Relaxed structures from a DFT study of interstitial H in amorphous In-Ga-Zn oxide (In:Ga:Zn = 2:1:2)

They can include metastable forms and reference structures, such as a clean host or a free molecule. Learned potentials proposed many of the starting structures, and made any amorphous part.

A periodic cell (Ga14HIn28O91Zn28, charge -1), relaxed in HSE06:
162
Lattice="12.7584 0 0 0 12.7584 0 0 0 12.7584" pbc="T T T"
Zn 11.954 2.284 0.043
H 0.829 2.004 0.116
O 3.091 8.383 0.124
O 0.636 10.019 0.11
O 3.641 1.823 0.214
Zn 4.48 6.942 0.246
Zn 4.345 10.122 0.159
In 0.468 5.587 0.305
O 9.119 0.514 0.362
In 8.201 5.393 0.498
Zn 10.24 10.605 0.509
In 5.733 2.608 0.637
Ga 0.722 11.789 0.6
O 10.795 8.6 0.687
O 9.331 3.833 1.119
In 7.296 9.249 1.141
O 6.089 11.051 1.135
O 11.713 11.764 1.269
O 8.149 7.234 1.472
Zn 12.605 8.922 1.526
O 0.897 7.188 1.702
O 1.884 3.174 1.845
O 1.826 12.655 1.822
O 7.008 1.52 1.932
O 11.401 1.916 1.883
In 9.04 1.914 1.979
O 4.089 6.47 1.993
O 12.279 4.845 2.053
O 3.628 10.169 2.09
O 9.018 10.02 2.192
O 4.735 3.297 2.297
In 2.709 8.153 2.271
In 3.233 1.734 2.402
Ga 11.362 0.196 2.584
Zn 0.181 3.089 2.627
Zn 10.411 4.469 2.555
In 9.847 8.072 2.574
Ga 2.292 11.232 2.835
Ga 4.774 5.036 2.882
O 1.037 9.916 2.9
O 6.616 5.259 3.144
O 6.249 8.822 3.137
In 5.334 10.832 3.119
Zn 12.49 6.552 3.239
Zn 7.111 7.074 3.241
O 4.397 0.132 3.302
O 9.692 0.29 3.408
O 11.686 8.514 3.386
O 10.464 6.1 3.545
Zn 8.675 11.34 3.461
Zn 6.175 1.05 3.604
O 9.309 3.204 3.806
O 6.919 11.936 4.019
O 12.478 12.427 3.967
O 8.623 7.775 4.342
O 3.043 8.108 4.32
In 12.271 10.268 4.343
Zn 7.564 4.066 4.367
O 3.187 2.09 4.524
O 12.497 2.689 4.544
O 3.988 5.08 4.55
O 2.493 11.492 4.624
O 0.669 6.244 4.919
O 6.369 2.507 4.972
O 10.253 10.714 4.97
Ga 3.289 0.333 5.093
Zn 2.681 6.38 5.065
Ga 0.14 0.968 5.188
Ga 9.693 6.405 5.215
Zn 6.03 8.597 5.215
O 4.872 10.186 5.169
In 10.396 2.949 5.547
Zn 0.338 4.399 5.46
Zn 9.81 12.523 5.505
In 4.445 3.369 5.567
Zn 9.274 9.163 5.649
In 2.846 9.696 5.595
O 8.282 5.338 5.725
O 0.656 9.532 5.97
In 6.339 11.466 6.04
O 1.636 0.662 6.137
O 7.46 9.658 6.115
O 11.271 0.919 6.213
O 11.268 4.709 6.177
Zn 12.689 7.583 6.156
O 10.649 7.706 6.172
O 4.717 0.113 6.27
O 8.092 12.727 6.418
Zn 7.352 1.888 6.536
O 1.875 3.942 6.556
O 8.962 2.773 6.993
O 2.418 6.806 6.997
O 5.681 4.35 7.097
O 5.666 7.613 7.063
In 7.089 5.909 7.348
Zn 1.846 2.142 7.359
O 3.861 2.443 7.581
Ga 2.006 5.216 7.848
O 2.959 9.75 7.75
Ga 4.729 0.831 7.946
O 8.465 7.463 7.925
Ga 11.695 0.54 8.038
Zn 11.437 4.809 8.071
O 12.56 7.987 8.143
In 7.078 9.065 8.147
In 0.749 9.875 8.074
Zn 10.556 7.779 8.197
O 6.057 11.067 8.183
O 6.515 1.225 8.296
In 3.73 7.715 8.285
O 0.281 1.734 8.39
O 12.372 11.644 8.448
In 8.101 12.263 8.467
Ga 4.715 3.817 8.556
O 8.766 10.339 8.579
O 10.018 0.56 8.823
Zn 9.482 2.569 8.793
O 0.544 5.023 8.922
O 3.524 5.154 8.931
O 3.731 0.082 9.249
O 10.436 6.009 9.185
In 4.234 10.81 9.338
O 11.075 3.433 9.383
O 7.378 5.556 9.431
Zn 0.334 6.838 9.642
O 4.955 8.843 9.551
Ga 8.764 6.806 9.822
O 2.323 7.381 9.972
O 5.418 3.274 10.115
O 1.096 10.086 10.073
In 0.175 2.82 10.175
O 10.167 8.323 10.171
In 6.844 1.768 10.335
O 7.519 8.297 10.29
O 7.88 12.515 10.538
O 8.726 2.494 10.572
In 9.096 10.019 10.559
In 12.567 11.687 10.564
O 2.14 2.421 10.801
Zn 10.539 4.68 10.815
Zn 6.261 4.894 10.819
Zn 3.062 5.723 10.774
Ga 5.854 8.018 10.928
In 9.799 0.644 11.106
O 11.78 1.196 11.154
O 4.975 6.388 11.199
In 3.175 0.508 11.308
O 10.657 11.31 11.274
O 4.019 11.259 11.389
In 1.568 8.713 11.538
O 9.36 6.055 11.631
O 0.011 7.109 11.584
Zn 10.841 7.591 11.818
O 1.271 12.495 11.763
O 12.124 4.089 11.885
O 5.996 1.05 12.041
O 2.286 4.87 12.304
O 8.328 10.406 12.42
Ga 2.176 3.016 12.652
O 6.531 4.388 12.656
O 5.743 8.565 12.666
In 7.284 12.322 12.756

A periodic cell (Ga14HIn28O91Zn28, charge -1), relaxed in r2SCAN:
162
Lattice="12.7584 0 0 0 12.7584 0 0 0 12.7584" pbc="T T T"
O 3.686 1.912 0.048
O 6.012 8.238 0.027
O 3.231 8.254 0.118
Zn 11.278 2.991 0.199
Zn 4.733 6.729 0.215
In 0.553 5.749 0.277
Zn 4.588 9.846 0.253
In 8.313 5.435 0.423
O 9.075 0.495 0.476
Ga 0.582 11.766 0.546
In 5.779 2.682 0.625
Zn 10.215 10.601 0.611
O 10.877 8.598 0.702
O 9.56 3.838 1
O 6.138 10.925 1.116
In 7.428 9.113 1.231
Zn 12.674 8.943 1.426
O 11.672 11.741 1.354
O 1.602 2.833 1.487
O 1.96 12.581 1.489
O 8.334 7.119 1.626
O 0.948 7.245 1.711
O 11.374 1.984 1.923
O 12.328 4.873 2.016
O 4.158 6.382 1.952
O 7.003 1.888 2.129
In 9.038 1.911 2.068
O 4.522 3.347 2.14
O 3.698 10.077 2.07
In 2.852 8.038 2.21
In 3.191 1.657 2.254
O 9.105 9.977 2.284
Ga 11.373 0.267 2.604
Zn 10.425 4.519 2.632
O 0.966 10.103 2.624
Zn 0.139 3.114 2.657
In 9.978 8.032 2.673
Ga 2.386 11.247 2.659
Ga 4.781 4.982 2.924
O 6.327 8.742 3.134
In 5.411 10.805 3.092
O 4.409 0.105 3.193
O 6.605 5.194 3.195
Zn 12.564 6.563 3.245
Zn 7.226 6.971 3.348
O 9.723 0.317 3.481
O 11.818 8.509 3.455
Zn 8.757 11.333 3.524
Zn 6.141 1.045 3.612
O 10.588 6.088 3.658
O 9.332 3.247 3.807
O 12.568 12.542 3.933
O 6.971 11.971 3.97
O 3.021 8.041 4.257
In 12.347 10.364 4.256
O 3.061 2.028 4.408
Zn 7.532 3.972 4.373
O 8.717 7.718 4.431
O 3.895 4.964 4.538
O 2.466 11.493 4.474
O 12.469 2.741 4.591
O 0.669 6.224 4.939
O 6.288 2.469 5.006
Zn 2.677 6.331 5.045
O 10.315 10.746 4.974
Ga 3.224 0.307 5.072
Zn 6.069 8.521 5.133
O 4.933 10.178 5.098
Ga 0.149 1.018 5.246
Ga 9.79 6.351 5.356
Zn 0.297 4.422 5.515
In 2.916 9.693 5.45
In 10.352 2.975 5.619
In 4.313 3.263 5.61
Zn 9.856 12.552 5.551
O 8.327 5.243 5.707
Zn 9.346 9.173 5.653
O 0.746 9.568 5.855
O 7.496 9.663 6.044
In 6.384 11.492 5.992
Zn 12.718 7.656 6.104
O 4.665 0.08 6.247
O 1.626 0.596 6.216
O 11.176 4.826 6.2
O 11.321 0.911 6.318
O 10.688 7.76 6.31
O 8.123 0.01 6.423
Zn 7.275 1.931 6.596
O 1.81 3.805 6.601
O 5.583 7.324 6.605
O 2.386 6.673 6.957
O 8.926 2.748 7.066
O 5.631 4.179 7.124
In 7.003 5.821 7.217
Zn 1.789 2.039 7.508
O 3.11 9.653 7.587
O 3.783 2.285 7.707
Ga 1.978 5.118 7.86
O 8.355 7.398 7.861
Ga 4.709 0.662 7.998
In 3.887 7.548 8.025
In 0.976 9.948 7.957
Zn 11.323 5.106 8.073
O 12.746 8.088 8.095
In 7.186 9.108 8.066
O 6.14 11.143 8.123
Ga 11.741 0.421 8.15
O 6.474 1.21 8.334
Zn 10.752 8.174 8.323
O 8.901 10.331 8.525
O 12.322 11.461 8.471
In 8.169 12.286 8.468
O 0.251 1.684 8.598
Ga 4.696 3.676 8.617
Zn 9.421 2.614 8.88
O 3.49 5.027 8.936
O 0.469 5.078 8.916
O 10.084 0.606 8.959
O 5.352 8.566 9.045
O 10.47 6.428 9.245
In 4.33 10.574 9.194
O 7.422 5.377 9.329
O 10.898 3.725 9.38
O 3.798 12.627 9.401
Zn 0.522 6.945 9.575
Ga 8.604 6.763 9.681
O 2.498 7.425 9.826
O 1.533 10.192 9.972
In 12.732 3.058 10.184
O 5.378 3.255 10.234
O 10.927 9.048 10.195
O 7.704 8.363 10.329
In 6.786 1.687 10.388
O 8.669 2.447 10.646
In 9.104 10.106 10.571
In 12.35 10.82 10.563
O 7.925 12.396 10.563
Zn 3.22 5.84 10.72
Zn 6.263 4.94 10.782
Zn 10.596 5.043 10.787
O 1.862 2.589 10.948
Ga 5.853 8.315 10.896
O 5.072 6.506 11.062
O 4.815 9.975 11.11
In 2.812 0.694 11.162
In 9.85 0.711 11.226
In 1.88 8.732 11.433
O 10.605 11.475 11.427
O 11.684 1.696 11.544
O 0.186 7.251 11.508
H 12.732 0.703 11.63
O 9.357 6.308 11.564
O 0.681 12.665 11.627
Zn 11 7.795 11.709
O 12.119 4.418 11.873
O 6.099 1.009 12.184
O 2.449 5.073 12.326
O 0.554 10.066 12.542
O 8.4 10.304 12.494
Ga 2.393 3.259 12.611
O 6.555 4.516 12.665
In 7.33 12.184 12.712

A periodic cell (Ga14HIn28O91Zn28, charge -1), relaxed in HSE06:
162
Lattice="12.7584 0 0 0 12.7584 0 0 0 12.7584" pbc="T T T"
O 5.977 8.277 0.031
O 3.197 8.304 0.137
O 3.819 2.093 0.188
Zn 11.235 3.003 0.199
Zn 4.681 6.804 0.241
Zn 4.555 9.919 0.215
In 0.571 5.722 0.285
In 8.35 5.45 0.403
O 9.065 0.473 0.482
Ga 0.528 11.759 0.509
Zn 10.172 10.6 0.597
In 5.822 2.742 0.69
O 10.855 8.596 0.703
O 9.551 3.846 1.022
O 6.118 10.964 1.116
In 7.385 9.141 1.227
Zn 12.661 8.941 1.439
O 11.655 11.66 1.413
O 1.647 2.871 1.524
O 1.831 12.597 1.519
O 8.326 7.135 1.588
O 0.94 7.228 1.709
O 11.372 1.947 1.921
O 12.328 4.854 2.022
O 4.114 6.418 1.979
O 7.056 1.893 2.144
In 9.068 1.894 2.072
O 3.685 10.133 2.057
In 2.809 8.1 2.229
In 3.262 1.777 2.287
O 4.681 3.368 2.332
O 9.064 9.97 2.269
Ga 11.38 0.233 2.61
Zn 0.141 3.083 2.634
Zn 10.438 4.511 2.647
In 9.961 8.043 2.645
Ga 2.337 11.27 2.639
O 1.027 10.002 2.704
Ga 4.789 5.063 2.977
O 6.31 8.774 3.129
In 5.38 10.85 3.08
O 4.413 0.167 3.179
Zn 12.558 6.559 3.244
O 6.608 5.262 3.261
Zn 7.238 7.024 3.321
O 11.788 8.512 3.438
O 9.732 0.309 3.484
Zn 8.749 11.342 3.498
Zn 6.158 1.082 3.621
O 10.58 6.098 3.644
O 9.359 3.242 3.82
O 6.963 11.977 3.952
O 12.552 12.508 3.955
O 3.032 8.08 4.271
In 12.344 10.341 4.251
O 3.101 2.077 4.431
Zn 7.559 4.006 4.382
O 8.731 7.727 4.403
O 2.501 11.524 4.449
O 12.478 2.719 4.584
O 3.904 5.009 4.587
O 0.673 6.234 4.94
Ga 3.27 0.337 5.025
O 6.347 2.494 5.03
O 10.322 10.734 4.952
Zn 2.677 6.373 5.066
Zn 6.037 8.553 5.125
O 4.924 10.212 5.087
Ga 0.164 1 5.243
Ga 9.789 6.364 5.337
In 2.904 9.739 5.441
Zn 0.315 4.418 5.514
In 10.394 2.97 5.608
In 4.385 3.291 5.585
Zn 9.35 9.169 5.628
Zn 9.886 12.533 5.553
O 8.345 5.265 5.736
O 0.745 9.59 5.859
O 7.502 9.657 6.023
In 6.414 11.485 5.963
O 4.756 0.133 6.143
Zn 12.709 7.66 6.105
O 1.66 0.611 6.177
O 11.203 4.801 6.195
O 11.34 0.9 6.311
O 10.682 7.753 6.295
O 8.152 12.735 6.428
Zn 7.338 1.9 6.595
O 1.769 3.806 6.637
O 5.595 7.359 6.616
O 8.991 2.719 7.047
O 2.415 6.67 6.985
O 5.628 4.242 7.113
In 7.005 5.854 7.218
Zn 1.815 2.02 7.508
O 3.828 2.312 7.629
O 3.096 9.661 7.58
Ga 4.737 0.678 7.899
Ga 1.984 5.116 7.875
O 8.361 7.413 7.873
In 3.875 7.598 8.027
In 7.183 9.099 8.036
In 0.961 9.944 7.959
Ga 11.748 0.408 8.148
Zn 11.383 5.055 8.077
O 12.733 8.089 8.08
O 6.188 11.111 8.073
O 6.494 1.202 8.313
Zn 10.742 8.127 8.322
O 12.299 11.441 8.446
In 8.162 12.264 8.473
O 0.249 1.671 8.579
Ga 4.704 3.685 8.588
O 8.869 10.316 8.556
O 10.084 0.567 8.947
Zn 9.483 2.586 8.873
O 0.482 5.118 8.921
O 3.471 4.983 8.962
O 5.363 8.572 9.03
O 3.784 12.561 9.143
O 10.45 6.377 9.215
In 4.393 10.604 9.161
O 7.39 5.408 9.324
O 10.971 3.679 9.386
Zn 0.546 6.968 9.569
Ga 8.605 6.746 9.684
O 2.512 7.439 9.844
O 1.392 10.102 9.978
In 12.756 2.943 10.249
O 5.41 3.267 10.186
O 10.878 9.012 10.197
In 6.766 1.69 10.374
O 7.693 8.32 10.357
In 12.272 10.814 10.546
O 7.868 12.414 10.548
O 8.651 2.42 10.594
In 9.057 10.051 10.583
Zn 3.214 5.835 10.721
Zn 6.243 4.948 10.789
Zn 10.669 5.039 10.755
Ga 5.84 8.311 10.896
O 1.832 2.431 11.04
O 5.057 6.514 11.094
O 4.828 9.965 11.069
In 9.787 0.684 11.216
In 2.997 0.422 11.36
O 10.515 11.433 11.408
O 0.182 7.227 11.517
In 1.838 8.729 11.455
H 12.546 0.605 11.63
O 11.557 1.716 11.554
O 9.397 6.276 11.553
O 0.41 12.555 11.599
Zn 11.01 7.787 11.721
O 12.138 4.401 11.892
O 6.16 1.086 12.212
O 2.426 5.043 12.308
O 8.338 10.315 12.484
Ga 2.399 3.215 12.591
O 0.539 10.03 12.585
O 6.614 4.524 12.661
In 7.303 12.209 12.708

A periodic cell (Ga14In28O91Zn28), relaxed in r2SCAN:
161
Lattice="12.7584 0 0 0 12.7584 0 0 0 12.7584" pbc="T T T"
O 5.992 8.232 0.032
O 3.201 8.238 0.137
Zn 11.201 3.019 0.225
Zn 4.688 6.73 0.227
In 0.542 5.727 0.289
Zn 4.571 9.812 0.273
In 8.305 5.421 0.412
Ga 0.626 11.85 0.441
O 9.053 0.451 0.508
In 5.797 2.66 0.64
Zn 10.243 10.597 0.598
O 10.872 8.581 0.705
O 9.521 3.831 1.046
O 6.135 10.903 1.11
In 7.429 9.103 1.218
O 11.732 11.739 1.313
Zn 12.664 8.959 1.426
O 1.596 2.8 1.486
O 8.311 7.101 1.621
O 1.916 12.58 1.567
O 0.912 7.227 1.713
O 11.341 1.964 1.961
O 4.447 3.344 2.038
O 12.307 4.842 2.033
O 4.131 6.382 1.968
In 9.035 1.872 2.097
O 3.678 10.076 2.072
In 3.175 1.601 2.238
O 7 1.936 2.187
In 2.804 8.039 2.23
O 9.107 9.965 2.271
Ga 11.377 0.228 2.587
Zn 0.122 3.08 2.646
Zn 10.405 4.49 2.668
In 9.949 8.011 2.675
O 0.998 9.973 2.717
Ga 2.331 11.205 2.677
Ga 4.745 4.951 2.896
O 6.323 8.737 3.131
In 5.393 10.796 3.088
O 4.426 0.096 3.173
O 6.569 5.162 3.183
Zn 12.537 6.541 3.248
Zn 7.183 6.949 3.33
O 9.725 0.267 3.482
O 11.775 8.477 3.475
Zn 8.735 11.3 3.524
Zn 6.132 1.024 3.631
O 10.558 6.069 3.671
O 9.314 3.209 3.839
O 12.542 12.484 3.944
O 6.957 11.947 3.985
O 3.045 8.013 4.271
In 12.311 10.318 4.28
O 3.069 2.001 4.401
Zn 7.504 3.944 4.36
O 8.673 7.696 4.434
O 3.87 4.917 4.512
O 2.467 11.482 4.485
O 12.468 2.704 4.594
O 0.665 6.189 4.931
O 6.256 2.448 5.026
Zn 2.678 6.302 5.038
O 10.281 10.71 5
Ga 3.196 0.295 5.096
Zn 6.05 8.505 5.134
O 4.915 10.162 5.094
Ga 0.119 0.978 5.242
Ga 9.75 6.333 5.358
In 2.898 9.671 5.445
Zn 0.306 4.383 5.508
In 10.341 2.949 5.64
In 4.278 3.246 5.629
Zn 9.817 12.52 5.558
O 8.3 5.21 5.712
Zn 9.303 9.139 5.673
O 0.732 9.528 5.86
In 6.346 11.47 6.008
Zn 12.693 7.603 6.096
O 7.457 9.647 6.081
O 1.6 0.59 6.218
O 11.187 4.78 6.2
O 4.625 0.055 6.28
O 11.293 0.884 6.318
O 10.661 7.727 6.313
O 8.084 12.751 6.439
Zn 7.255 1.928 6.609
O 1.844 3.78 6.591
O 5.562 7.303 6.611
O 2.391 6.647 6.948
O 8.915 2.715 7.085
O 5.596 4.148 7.133
In 6.978 5.8 7.219
Zn 1.763 2.029 7.519
O 3.091 9.634 7.58
O 3.762 2.228 7.762
Ga 1.973 5.098 7.859
O 8.323 7.383 7.864
Ga 4.716 0.611 8.036
In 3.875 7.514 8.033
In 0.944 9.88 7.954
Ga 11.722 0.393 8.148
Zn 11.349 5.054 8.075
O 12.739 8.023 8.081
In 7.151 9.091 8.098
O 6.032 11.176 8.147
Zn 10.751 8.109 8.328
O 6.462 1.204 8.363
O 8.83 10.343 8.543
O 12.344 11.444 8.467
In 8.135 12.296 8.49
O 0.243 1.636 8.617
Ga 4.671 3.643 8.633
Zn 9.423 2.593 8.899
O 3.489 5.017 8.938
O 0.465 5.068 8.892
O 10.071 0.576 8.962
O 5.317 8.559 9.06
O 10.435 6.37 9.225
In 4.243 10.529 9.217
O 7.372 5.366 9.327
O 10.912 3.688 9.384
O 3.8 12.629 9.483
Zn 0.525 6.906 9.58
Ga 8.58 6.734 9.681
O 2.494 7.399 9.837
O 1.587 10.135 9.934
O 10.931 9.011 10.159
In 12.661 2.916 10.273
O 5.343 3.227 10.257
O 7.678 8.348 10.328
In 6.782 1.691 10.417
In 9.148 10.076 10.562
In 12.468 10.943 10.574
O 7.913 12.41 10.583
O 8.654 2.442 10.653
Zn 3.197 5.807 10.73
Zn 6.23 4.926 10.788
Zn 10.617 5.04 10.774
O 1.875 2.653 10.901
Ga 5.832 8.299 10.905
In 2.741 0.754 11.083
O 5.047 6.492 11.082
O 4.768 9.964 11.126
In 9.845 0.688 11.252
In 1.853 8.708 11.446
O 10.65 11.452 11.407
O 0.187 7.23 11.508
O 0.993 12.516 11.523
O 11.56 1.74 11.623
O 9.338 6.279 11.551
Zn 11.022 7.816 11.7
O 12.112 4.422 11.889
O 6.098 0.996 12.213
O 2.45 5.051 12.354
O 8.42 10.287 12.477
Ga 2.387 3.235 12.618
O 0.563 10.057 12.566
O 3.624 1.817 12.744
O 6.561 4.48 12.656
In 7.327 12.15 12.706
